Relaxed structures from a DFT study of interstitial O in amorphous In-Ga-Zn oxide (In:Ga:Zn = 3:1:1)

They can include metastable forms and reference structures, such as a clean host or a free molecule. Learned potentials proposed many of the starting structures, and made any amorphous part.

A periodic cell (Ga14In42O99Zn14), relaxed in r2SCAN:
169
Lattice="13.011 0 0 0 13.011 0 0 0 13.011" pbc="T T T"
Zn 1.034 8.185 0.09
O 5.124 9.762 0.186
O 12.539 9.445 0.43
In 6.09 0.852 0.471
In 1.314 2.863 0.457
O 2.521 4.678 0.751
In 8.695 11.313 0.756
In 11.15 3.356 0.889
Zn 6.543 8.653 0.943
Ga 3.62 10.764 0.854
In 4.298 3.535 1.046
O 12.825 0.283 1.051
O 6.16 5.099 1.135
In 0.307 11.301 1.175
In 7.54 3.5 1.341
Zn 10.967 8.777 1.31
O 10.029 1.615 1.503
O 9.441 4.542 1.557
O 2.261 11.777 1.606
O 4.836 12.333 1.572
O 7.642 12.866 1.722
O 7.963 9.645 1.783
O 10.536 11.37 1.752
O 5.782 2.372 1.875
O 12.914 3.158 1.927
O 1.22 7.539 1.898
Zn 11.265 0.249 2.102
O 2.647 2.211 2.06
In 2.16 5.852 2.505
O 3.415 9.557 2.49
O 5.939 7.733 2.639
In 3.179 0.275 2.675
Ga 5.757 5.909 2.776
Zn 8.815 1.198 2.924
O 4.072 5.077 2.937
O 10.466 8.718 3.136
O 0.024 10.475 3.12
In 6.237 12.206 3.205
O 7.966 3.097 3.3
In 1.58 9.016 3.412
Ga 4.825 8.994 3.443
In 1.087 2.561 3.634
In 8.133 8.839 3.744
In 10.881 10.707 3.747
In 9.688 4.245 3.889
O 1.492 4.55 3.94
O 11.443 5.316 3.869
O 8.736 6.709 4.029
O 6.09 10.267 3.951
O 11.672 12.762 4.008
Zn 10.668 7.083 4.107
O 4.678 0.222 4.18
O 1.633 0.488 4.231
O 7.71 0.328 4.387
O 9.93 2.151 4.533
O 6.131 5.308 4.465
O 1.724 7.213 4.575
O 8.963 10.634 4.598
In 0.474 11.82 4.845
In 4.322 4.289 4.946
In 0.185 5.705 5.056
In 7.681 2.313 5.22
O 4.361 8.549 5.155
O 3.118 2.561 5.258
O 1.483 10.038 5.321
O 12.994 2.47 5.522
In 11.314 1.072 5.627
Ga 4.45 1.256 5.642
Ga 8.29 12.013 5.585
In 7.569 6.199 5.74
O 11.923 7.353 5.684
O 8.562 4.24 5.766
O 7.332 8.406 5.765
O 11.704 10.621 5.827
O 5.686 2.631 5.982
In 5.674 9.853 6.151
In 2.978 7.537 6.304
In 1.667 1.328 6.413
In 13.003 9.035 6.415
O 6.691 11.719 6.409
O 3.618 5.497 6.456
O 9.779 12.656 6.518
O 0.106 12.948 6.747
O 3.516 0.386 6.987
O 0.68 5.194 7.003
O 10.922 4.756 7.059
O 8.048 2.044 7.296
Ga 9.461 3.642 7.316
Ga 10.643 11.01 7.316
O 8.995 6.753 7.362
O 10.791 2.178 7.482
In 12.527 3.519 7.499
O 6.526 5.427 7.473
In 11.094 6.721 7.541
O 1.379 8.045 7.558
O 4.046 10.383 7.623
In 8.256 8.646 7.779
In 2.484 4.53 7.914
O 11.342 8.989 7.878
In 6.425 3.326 7.984
O 4.302 7.552 8.014
O 1.457 2.673 8.055
O 9.04 10.485 8.085
O 6.411 9.498 8.181
Zn 6.79 11.452 8.321
Ga 3.648 12.071 8.309
In 9.455 0.8 8.392
Ga 5.014 5.934 8.479
Zn 0.047 12.599 8.747
O 4.49 4.099 8.751
O 11.076 12.043 8.834
O 8.506 4.04 8.875
Ga 4.64 9.127 8.944
O 1.978 12.006 9.157
In 7.999 5.956 9.345
O 8.008 12.612 9.322
O 5.226 12.211 9.377
O 11.96 6.863 9.519
O 12.384 3.758 9.614
O 2.395 5.782 9.592
In 1.453 7.675 9.599
O 8.778 7.808 9.743
Ga 11.615 8.704 9.669
O 6.322 2.482 9.972
O 6.04 6.312 9.971
Zn 6.482 0.582 10.125
O 12.76 0.928 10.13
O 3.313 1.794 10.101
O 3.02 8.993 10.124
In 1.296 2.352 10.192
O 0.231 9.386 10.238
In 9.416 11.34 10.222
O 9.496 1.788 10.303
Zn 11.305 2.362 10.35
Ga 4.626 2.908 10.702
O 5.429 9.21 10.653
Zn 8.133 3.158 10.806
O 10.507 9.637 10.8
In 2.004 10.751 10.87
In 12.579 5.341 10.996
O 8.066 5.043 11.486
In 5.755 11.05 11.489
O 1.185 3.974 11.589
In 8.694 8.551 11.641
Zn 3.264 0.558 11.735
In 2.711 5.522 11.732
O 0.981 6.86 11.654
O 4.557 4.383 11.807
Zn 12.08 10.331 11.765
O 8 10.474 11.81
Ga 4.025 8.695 11.862
O 3.688 11.717 11.935
O 11.164 12.161 11.948
O 6.679 12.803 11.862
In 6.024 5.948 12.031
O 0.508 11.67 11.984
Ga 12.725 0.441 12.133
O 1.472 1.296 12.149
O 9.717 12.46 12.111
O 11.533 2.012 12.286
O 11.177 4.911 12.438
O 4.144 6.964 12.366
Zn 9.551 1.371 12.458
O 4.508 1.899 12.481
O 7.84 2.315 12.674
O 2.492 9.495 12.71
O 7.394 7.35 12.793
In 9.365 5.882 12.943
O 10.156 7.763 12.928

A periodic cell (Ga14In42O99Zn14), relaxed in HSE06:
169
Lattice="13.011 0 0 0 13.011 0 0 0 13.011" pbc="T T T"
Zn 1.048 8.179 0.092
O 5.12 9.77 0.193
O 12.551 9.446 0.427
In 6.096 0.852 0.476
In 1.334 2.879 0.461
O 2.555 4.675 0.749
In 8.693 11.294 0.771
In 11.156 3.326 0.865
Ga 3.62 10.768 0.857
O 12.826 0.252 1.045
In 4.315 3.534 1.048
Zn 6.54 8.643 0.96
O 6.156 5.092 1.141
In 0.339 11.292 1.161
In 7.552 3.511 1.344
Zn 10.994 8.738 1.306
O 10.041 1.603 1.515
O 9.458 4.521 1.535
O 2.275 11.806 1.581
O 4.837 12.355 1.578
O 7.627 12.842 1.72
O 7.956 9.638 1.804
O 10.502 11.382 1.781
O 5.802 2.382 1.857
O 12.911 3.124 1.906
O 1.266 7.537 1.904
Zn 11.278 0.229 2.106
O 2.648 2.217 2.064
In 2.172 5.842 2.498
O 3.399 9.598 2.518
O 5.857 7.729 2.62
In 3.172 0.284 2.674
Ga 5.738 5.911 2.774
Zn 8.794 1.167 2.904
O 4.064 5.072 2.968
O 10.538 8.72 3.135
O 0.054 10.493 3.107
In 6.215 12.211 3.21
O 7.998 3.074 3.292
In 1.576 9.017 3.421
Ga 4.806 9.008 3.455
In 1.082 2.568 3.629
In 10.906 10.697 3.747
In 8.122 8.886 3.773
In 9.753 4.135 3.894
O 1.415 4.567 3.888
O 11.406 5.309 3.908
O 6.085 10.273 3.949
O 8.695 6.829 4.04
O 11.685 12.747 4.028
Zn 10.632 7.08 4.118
O 4.667 0.241 4.172
O 1.632 0.502 4.23
O 7.692 0.324 4.389
O 9.933 2.1 4.548
O 6.149 5.312 4.452
O 1.704 7.231 4.593
O 8.988 10.64 4.602
In 0.482 11.826 4.847
In 4.36 4.301 4.97
In 0.179 5.723 5.056
In 7.688 2.311 5.216
O 4.341 8.576 5.168
O 3.123 2.592 5.263
O 1.451 10.04 5.323
O 12.989 2.467 5.516
In 11.33 1.051 5.644
Ga 4.436 1.274 5.632
Ga 8.294 12.013 5.577
O 8.598 4.243 5.738
In 7.586 6.208 5.725
O 11.913 7.343 5.701
O 7.307 8.424 5.797
O 11.704 10.613 5.84
O 5.696 2.629 5.972
In 5.671 9.85 6.162
In 2.972 7.545 6.306
In 1.662 1.352 6.407
O 3.596 5.511 6.433
In 12.996 9.023 6.418
O 6.705 11.697 6.402
O 9.771 12.654 6.527
O 0.117 12.961 6.74
O 3.501 0.398 6.971
O 0.68 5.166 6.976
O 10.914 4.759 7.141
O 8.046 2.062 7.288
Ga 9.453 3.643 7.318
Ga 10.641 11.008 7.319
O 6.526 5.426 7.431
O 8.983 6.77 7.37
O 10.788 2.176 7.477
In 12.524 3.523 7.508
In 11.075 6.732 7.55
O 1.377 8.042 7.559
O 4.052 10.394 7.622
In 8.228 8.65 7.791
In 2.482 4.542 7.902
O 11.36 8.972 7.887
In 6.42 3.341 7.982
O 4.291 7.551 8.026
O 1.458 2.686 8.052
O 9.058 10.46 8.099
O 6.4 9.508 8.196
Zn 6.766 11.465 8.316
Ga 3.641 12.081 8.295
In 9.443 0.803 8.384
Ga 5.035 5.94 8.453
O 4.49 4.122 8.705
Zn 0.05 12.602 8.745
O 11.07 12.042 8.832
O 8.473 4.049 8.862
Ga 4.63 9.137 8.943
O 1.982 11.993 9.153
In 8.012 5.958 9.349
O 8.017 12.601 9.317
O 5.215 12.237 9.353
O 11.93 6.849 9.531
O 12.409 3.741 9.626
O 2.353 5.769 9.588
In 1.467 7.68 9.597
Ga 11.622 8.692 9.676
O 8.745 7.813 9.753
O 6.309 2.482 9.962
O 6.058 6.282 9.953
Zn 6.483 0.575 10.116
O 12.781 0.927 10.135
O 3.299 1.824 10.123
O 3.014 9 10.123
In 1.29 2.369 10.196
O 0.235 9.366 10.244
In 9.413 11.318 10.207
O 9.491 1.797 10.28
Zn 11.313 2.34 10.347
Ga 4.634 2.893 10.732
O 5.408 9.244 10.654
Zn 8.126 3.156 10.806
O 10.507 9.629 10.796
In 2.013 10.754 10.867
In 12.599 5.338 10.986
O 8.085 5.051 11.488
In 5.747 11.055 11.515
O 1.197 3.981 11.6
O 0.992 6.851 11.65
In 8.685 8.546 11.649
Zn 3.248 0.569 11.749
In 2.719 5.519 11.716
O 4.567 4.388 11.799
Zn 12.088 10.331 11.759
O 8.009 10.469 11.834
Ga 4.025 8.704 11.862
O 3.687 11.722 11.927
O 6.655 12.807 11.861
In 6.027 5.954 12.016
O 0.526 11.665 11.976
O 11.171 12.153 11.972
Ga 12.734 0.433 12.137
O 9.756 12.425 12.092
O 1.462 1.316 12.16
O 11.514 1.986 12.28
O 4.146 6.964 12.32
O 11.211 4.898 12.434
Zn 9.546 1.34 12.454
O 4.516 1.903 12.492
O 7.855 2.318 12.685
O 2.503 9.499 12.711
O 7.365 7.362 12.772
In 9.404 5.852 12.923
O 10.128 7.744 12.936

A periodic cell (Ga14In42O99Zn14, charge -1, net moment 1 μB), relaxed in r2SCAN:
169
Lattice="13.011 0 0 0 13.011 0 0 0 13.011" pbc="T T T"
Zn 0.992 8.236 0.116
O 5.104 9.737 0.187
O 9.915 7.923 0.283
In 6.18 0.821 0.464
In 1.366 2.941 0.49
O 12.502 9.495 0.466
O 2.565 4.729 0.799
In 8.751 11.275 0.818
In 11.136 3.332 0.884
Zn 6.589 8.653 0.9
Ga 3.649 10.814 0.851
O 12.81 0.251 1.046
In 4.345 3.551 1.097
In 7.6 3.566 1.159
O 6.068 5.106 1.199
In 0.377 11.296 1.227
O 10.068 1.562 1.521
O 9.506 4.587 1.505
Zn 10.959 8.995 1.495
O 2.3 11.896 1.525
O 4.895 12.339 1.604
O 10.66 11.231 1.723
O 7.693 12.821 1.746
O 5.87 2.381 1.818
O 8.056 9.507 1.789
O 12.913 3.107 1.924
O 1.242 7.59 1.925
O 2.69 2.253 2.083
Zn 11.314 0.28 2.165
O 3.386 9.649 2.494
In 2.161 5.894 2.56
O 5.884 7.735 2.584
In 3.243 0.315 2.684
Ga 5.731 5.921 2.824
Zn 8.799 1.3 2.926
O 4.05 5.09 3.027
O 7.942 3.214 3.238
O 0.067 10.528 3.165
O 10.476 8.793 3.342
In 6.33 12.266 3.288
Ga 4.814 9.01 3.377
In 1.592 9.046 3.463
In 1.094 2.58 3.65
In 9.621 4.42 3.818
In 8.182 8.901 3.778
In 10.874 10.814 3.833
O 1.441 4.571 3.944
O 6.049 10.292 3.908
O 11.467 5.379 3.964
O 11.706 12.828 4.028
O 8.815 6.627 4.081
O 4.706 0.259 4.202
O 1.65 0.523 4.226
Zn 10.719 7.137 4.232
O 8.819 10.93 4.204
O 7.757 0.435 4.438
O 9.953 2.316 4.484
O 6.14 5.353 4.514
O 1.722 7.226 4.588
In 0.508 11.87 4.898
In 4.36 4.282 4.993
In 0.195 5.746 5.116
O 4.312 8.587 5.101
In 7.73 2.409 5.212
O 3.135 2.572 5.288
O 1.517 10.079 5.362
In 11.283 1.206 5.601
O 13.003 2.517 5.557
Ga 4.479 1.269 5.682
O 7.311 8.391 5.662
Ga 8.341 11.974 5.664
O 8.6 4.31 5.848
In 7.585 6.233 5.772
O 11.937 7.415 5.828
O 11.778 10.68 5.824
O 5.705 2.667 6.02
In 5.517 10.009 6.046
In 3.015 7.536 6.305
O 6.567 11.863 6.295
In 1.666 1.392 6.449
O 3.596 5.51 6.436
In 0.036 9.104 6.501
O 9.868 12.841 6.46
O 0.143 12.978 6.803
O 8.969 10.579 6.913
O 3.491 0.413 7.002
O 0.688 5.224 7.049
O 8.077 2.095 7.321
O 10.863 4.873 7.348
Ga 10.68 11.034 7.299
Ga 9.45 3.662 7.417
O 10.81 2.251 7.535
O 6.598 5.478 7.513
O 1.435 8.05 7.544
In 12.51 3.595 7.559
O 8.988 6.977 7.618
In 8.163 8.881 7.635
O 3.886 10.415 7.598
In 11.115 6.859 7.694
In 6.456 3.357 8.034
In 2.525 4.585 7.951
O 11.343 9.171 8.003
O 6.249 9.582 7.984
O 1.466 2.739 8.087
O 4.297 7.536 8.082
Zn 6.635 11.524 8.213
Ga 3.552 12.098 8.329
In 9.473 0.762 8.384
Ga 5.139 6 8.576
O 4.547 4.201 8.782
Zn 0.014 12.617 8.775
Ga 4.578 9.191 8.916
O 10.936 11.987 8.882
O 8.473 4.008 9.013
O 1.933 12.081 9.248
O 7.98 12.518 9.207
In 8.152 5.994 9.326
O 5.149 12.232 9.33
O 12.162 7.034 9.54
O 2.314 5.773 9.646
In 1.464 7.703 9.594
O 8.506 9.481 9.573
O 12.397 3.756 9.685
Ga 11.728 8.898 9.814
Zn 6.45 0.54 10.043
O 6.305 2.446 9.988
O 6.242 6.357 10.037
O 3.315 1.834 10.109
O 3.03 9.032 10.145
O 0.393 9.484 10.112
O 12.761 0.943 10.163
In 1.301 2.401 10.208
O 9.499 1.677 10.321
Zn 11.273 2.363 10.367
In 9.241 11.291 10.389
O 5.441 9.226 10.604
O 9.451 6.731 10.736
Ga 4.646 2.887 10.778
Zn 8.097 2.992 10.925
In 1.885 10.769 10.931
In 12.607 5.406 10.985
O 10.616 9.599 11.064
In 8.63 8.542 11.435
In 5.786 11.007 11.523
O 1.197 4.001 11.633
Zn 3.319 0.557 11.718
O 0.991 6.902 11.71
O 4.533 4.398 11.814
In 2.708 5.559 11.773
Ga 4.004 8.728 11.833
O 6.643 12.793 11.779
O 3.668 11.709 11.932
O 0.238 11.72 11.958
O 7.807 4.614 12.06
In 6.03 5.917 12.105
O 7.91 10.42 12.076
Ga 12.847 0.543 12.171
O 1.542 1.342 12.185
Zn 11.577 10.776 12.2
O 10.055 12.163 12.159
O 11.541 1.955 12.293
O 4.162 6.995 12.323
Zn 9.64 1.053 12.474
O 4.553 1.889 12.492
O 11.267 4.929 12.466
O 7.953 2.025 12.745
In 9.402 5.873 12.72
O 7.418 7.365 12.738
O 2.452 9.543 12.725

A periodic cell (Ga14In42O99Zn14, charge -1, net moment 1 μB), relaxed in HSE06:
169
Lattice="13.011 0 0 0 13.011 0 0 0 13.011" pbc="T T T"
Zn 0.994 8.228 0.118
O 5.099 9.732 0.188
O 9.966 7.887 0.303
In 6.188 0.821 0.47
In 1.383 2.952 0.489
O 12.508 9.505 0.471
O 2.59 4.724 0.791
In 8.731 11.252 0.839
In 11.136 3.311 0.871
Zn 6.596 8.633 0.917
Ga 3.647 10.805 0.852
O 12.798 0.206 1.032
In 4.355 3.549 1.096
In 7.601 3.571 1.158
O 6.058 5.104 1.2
In 0.402 11.281 1.218
O 10.079 1.549 1.533
O 9.514 4.567 1.479
Zn 10.975 9.048 1.542
O 2.308 11.894 1.525
O 4.89 12.356 1.61
O 10.629 11.207 1.749
O 7.678 12.804 1.748
O 5.882 2.392 1.798
O 8.053 9.499 1.816
O 12.915 3.082 1.896
O 1.266 7.585 1.931
O 2.691 2.253 2.08
Zn 11.315 0.249 2.159
In 2.165 5.885 2.547
O 3.379 9.655 2.51
O 5.832 7.733 2.576
In 3.236 0.319 2.681
Ga 5.709 5.924 2.818
Zn 8.79 1.31 2.928
O 4.037 5.091 3.041
O 7.95 3.22 3.236
O 0.073 10.532 3.158
In 6.312 12.283 3.293
O 10.478 8.801 3.383
Ga 4.809 9.023 3.394
In 1.59 9.049 3.466
In 1.084 2.584 3.64
In 9.619 4.421 3.82
In 8.21 8.933 3.79
O 1.394 4.578 3.898
O 6.023 10.321 3.927
In 10.882 10.822 3.861
O 11.461 5.37 3.989
O 11.707 12.826 4.041
O 8.825 6.588 4.076
O 4.695 0.282 4.196
O 1.644 0.534 4.212
O 8.838 10.942 4.227
Zn 10.713 7.128 4.254
O 7.741 0.443 4.44
O 9.943 2.319 4.492
O 6.13 5.364 4.506
O 1.705 7.242 4.6
In 0.512 11.881 4.9
In 4.369 4.294 5.004
In 0.198 5.75 5.108
O 4.315 8.602 5.12
In 7.739 2.412 5.215
O 3.136 2.595 5.293
O 1.493 10.084 5.354
O 12.999 2.507 5.548
In 11.273 1.215 5.597
O 7.354 8.381 5.641
Ga 4.469 1.289 5.676
In 7.587 6.23 5.748
Ga 8.344 11.984 5.673
O 11.939 7.411 5.848
O 11.786 10.684 5.838
O 8.604 4.31 5.851
O 5.71 2.674 6.014
In 5.504 10.037 6.05
In 3.011 7.544 6.302
O 6.581 11.857 6.308
In 1.663 1.414 6.443
O 3.558 5.519 6.408
In 0.037 9.099 6.497
O 9.864 12.855 6.465
O 0.173 12.983 6.796
O 8.982 10.584 6.924
O 3.481 0.427 6.99
O 0.678 5.204 7.025
O 8.072 2.107 7.322
Ga 10.689 11.029 7.313
Ga 9.445 3.661 7.421
O 10.855 4.873 7.399
O 10.81 2.256 7.528
O 6.61 5.495 7.493
O 1.439 8.059 7.544
In 12.504 3.599 7.568
O 9.003 7.003 7.639
In 8.166 8.89 7.624
O 3.9 10.429 7.595
In 11.12 6.856 7.701
In 2.52 4.602 7.941
In 6.454 3.373 8.029
O 11.367 9.177 8.011
O 6.248 9.563 7.959
O 1.469 2.756 8.084
O 4.289 7.532 8.085
Zn 6.642 11.51 8.225
Ga 3.554 12.111 8.318
In 9.469 0.764 8.381
Ga 5.162 6.014 8.565
O 4.552 4.23 8.735
Zn 0.033 12.627 8.769
Ga 4.574 9.194 8.905
O 10.934 11.994 8.882
O 8.451 4.019 9.004
O 1.943 12.058 9.244
O 7.994 12.514 9.217
In 8.164 5.998 9.31
O 5.149 12.247 9.304
O 12.153 7.025 9.544
O 2.283 5.766 9.64
In 1.469 7.701 9.59
O 8.483 9.492 9.572
O 12.414 3.751 9.691
Ga 11.734 8.888 9.819
Zn 6.449 0.53 10.039
O 6.292 2.443 9.976
O 6.265 6.355 10.025
O 3.307 1.85 10.128
O 3.028 9.026 10.138
O 0.398 9.454 10.144
O 12.79 0.951 10.162
In 1.306 2.416 10.208
O 9.503 1.689 10.302
Zn 11.288 2.348 10.372
In 9.242 11.28 10.393
O 5.425 9.257 10.595
O 9.428 6.734 10.746
Ga 4.654 2.868 10.805
Zn 8.085 2.98 10.922
In 1.889 10.759 10.925
In 12.623 5.398 10.986
O 10.608 9.586 11.057
In 8.597 8.539 11.412
O 1.21 4.001 11.637
In 5.78 11.003 11.555
Zn 3.31 0.558 11.736
O 0.997 6.882 11.713
O 4.541 4.4 11.798
In 2.719 5.554 11.757
Ga 4.002 8.731 11.824
O 6.61 12.791 11.784
O 0.244 11.716 11.94
O 3.661 11.704 11.932
O 7.796 4.604 12.067
In 6.038 5.918 12.092
O 7.904 10.405 12.092
Ga 12.861 0.536 12.171
O 1.538 1.354 12.199
Zn 11.581 10.771 12.187
O 10.032 12.137 12.166
O 11.533 1.927 12.294
O 4.171 6.991 12.276
O 11.264 4.907 12.441
Zn 9.64 1.036 12.48
O 4.557 1.889 12.504
In 9.4 5.838 12.691
O 7.432 7.356 12.73
O 2.458 9.537 12.72
O 7.957 2.021 12.753

A periodic cell (Ga14In42O99Zn14, charge -1, net moment 1 μB), relaxed in HSE06:
169
Lattice="13.011 0 0 0 13.011 0 0 0 13.011" pbc="T T T"
Zn 0.962 8.238 0.101
O 9.969 7.857 0.195
O 5.06 9.765 0.179
In 6.158 0.855 0.48
In 1.391 2.954 0.481
O 12.499 9.521 0.485
O 2.59 4.727 0.772
In 8.71 11.301 0.815
In 11.156 3.248 0.891
Zn 6.554 8.689 0.935
Ga 3.628 10.819 0.851
O 12.796 0.204 1.029
In 4.358 3.57 1.093
O 6.144 5.094 1.175
In 0.401 11.276 1.213
In 7.612 3.535 1.305
Zn 10.909 8.905 1.436
O 10.046 1.523 1.509
O 9.524 4.499 1.518
O 2.302 11.895 1.554
O 4.887 12.377 1.61
O 10.604 11.234 1.73
O 7.67 12.873 1.738
O 5.857 2.397 1.839
O 12.938 3.065 1.906
O 1.276 7.586 1.912
O 7.869 9.696 1.883
Zn 11.285 0.202 2.129
O 2.7 2.257 2.077
In 2.178 5.889 2.529
O 3.396 9.654 2.522
O 5.843 7.745 2.611
In 3.242 0.328 2.694
Ga 5.748 5.93 2.797
Zn 8.833 1.274 2.974
O 4.071 5.091 2.985
O 0.071 10.517 3.156
O 7.976 3.163 3.312
O 10.401 8.77 3.317
In 6.32 12.284 3.273
Ga 4.816 9.031 3.433
In 1.597 9.044 3.451
In 1.098 2.587 3.64
In 8.168 9.023 3.791
In 10.902 10.777 3.805
In 9.67 4.368 3.897
O 1.457 4.577 3.907
O 11.514 5.355 3.955
O 6 10.354 3.997
O 11.711 12.807 4.022
O 8.876 6.41 4.072
O 4.702 0.268 4.209
O 1.654 0.533 4.226
Zn 10.7 7.105 4.207
O 8.882 10.948 4.289
O 7.755 0.413 4.451
O 9.988 2.283 4.517
O 6.133 5.349 4.488
O 1.728 7.236 4.582
In 0.505 11.869 4.881
In 4.367 4.299 4.974
In 0.215 5.747 5.091
O 4.318 8.632 5.16
In 7.751 2.352 5.27
O 3.156 2.596 5.286
O 1.493 10.078 5.348
O 0.003 2.51 5.547
In 11.317 1.169 5.617
O 7.446 8.329 5.618
Ga 4.483 1.287 5.684
In 7.615 6.19 5.728
Ga 8.34 11.987 5.709
O 11.929 7.401 5.818
O 11.769 10.663 5.809
O 8.589 4.242 5.9
O 5.723 2.661 6.027
In 5.409 10.15 6.085
In 3.006 7.539 6.298
O 6.568 11.917 6.342
In 1.668 1.403 6.432
O 3.594 5.519 6.417
In 0.024 9.089 6.476
O 9.877 12.84 6.475
O 0.153 12.985 6.775
O 3.486 0.439 7
O 0.692 5.197 7.01
O 8.935 10.617 7.027
Ga 10.685 11.019 7.29
O 8.075 2.042 7.37
Ga 9.463 3.623 7.447
O 10.863 4.854 7.359
O 6.592 5.489 7.475
O 1.418 8.038 7.528
O 10.827 2.231 7.557
In 12.512 3.594 7.558
O 9.002 6.977 7.637
In 8.148 8.869 7.634
O 3.882 10.478 7.631
In 11.115 6.841 7.677
In 2.519 4.586 7.926
O 6.239 9.588 7.94
In 6.453 3.358 8.018
O 11.358 9.172 7.978
O 1.47 2.745 8.078
O 4.274 7.554 8.073
Zn 6.646 11.53 8.243
In 9.503 0.714 8.411
Ga 3.559 12.164 8.366
Ga 5.114 6.003 8.517
O 4.542 4.206 8.728
Zn 0.003 12.62 8.765
Ga 4.569 9.206 8.91
O 10.97 11.985 8.856
O 8.438 4.021 8.985
In 8.084 6.005 9.263
O 1.936 12.101 9.261
O 5.167 12.289 9.331
O 8.013 12.477 9.264
O 2.305 5.776 9.616
O 12.075 7.031 9.558
In 1.473 7.705 9.577
O 8.507 9.284 9.635
O 12.409 3.772 9.684
Ga 11.737 8.917 9.787
O 6.308 2.462 9.983
O 6.196 6.348 9.988
Zn 6.492 0.551 10.069
O 3.322 1.863 10.129
O 3.014 9.039 10.131
O 0.407 9.464 10.086
O 12.792 0.963 10.151
In 1.315 2.41 10.2
O 9.513 1.693 10.313
Zn 11.305 2.353 10.365
In 9.195 11.172 10.403
O 5.399 9.298 10.591
Ga 4.665 2.897 10.791
Zn 8.14 3.045 10.841
O 9.311 6.516 10.828
In 1.87 10.773 10.92
In 12.617 5.4 10.992
O 10.635 9.645 11.021
O 1.23 4 11.617
In 8.692 8.472 11.577
In 5.786 11.025 11.57
Zn 3.313 0.577 11.731
In 2.713 5.562 11.738
O 0.987 6.893 11.685
O 4.573 4.427 11.801
Ga 3.98 8.76 11.819
O 6.64 12.816 11.822
O 7.983 4.798 11.865
O 0.224 11.717 11.928
O 3.655 11.728 11.932
In 6.005 5.993 12.061
O 7.901 10.398 12.08
Ga 12.858 0.532 12.166
O 1.535 1.355 12.194
Zn 11.545 10.795 12.232
O 9.988 12.157 12.151
O 11.529 1.911 12.285
O 4.12 7.018 12.277
Zn 9.603 1.065 12.428
O 4.552 1.922 12.507
O 11.359 4.869 12.52
O 7.935 2.207 12.711
O 7.267 7.439 12.716
O 2.426 9.563 12.714
In 9.586 5.893 12.91
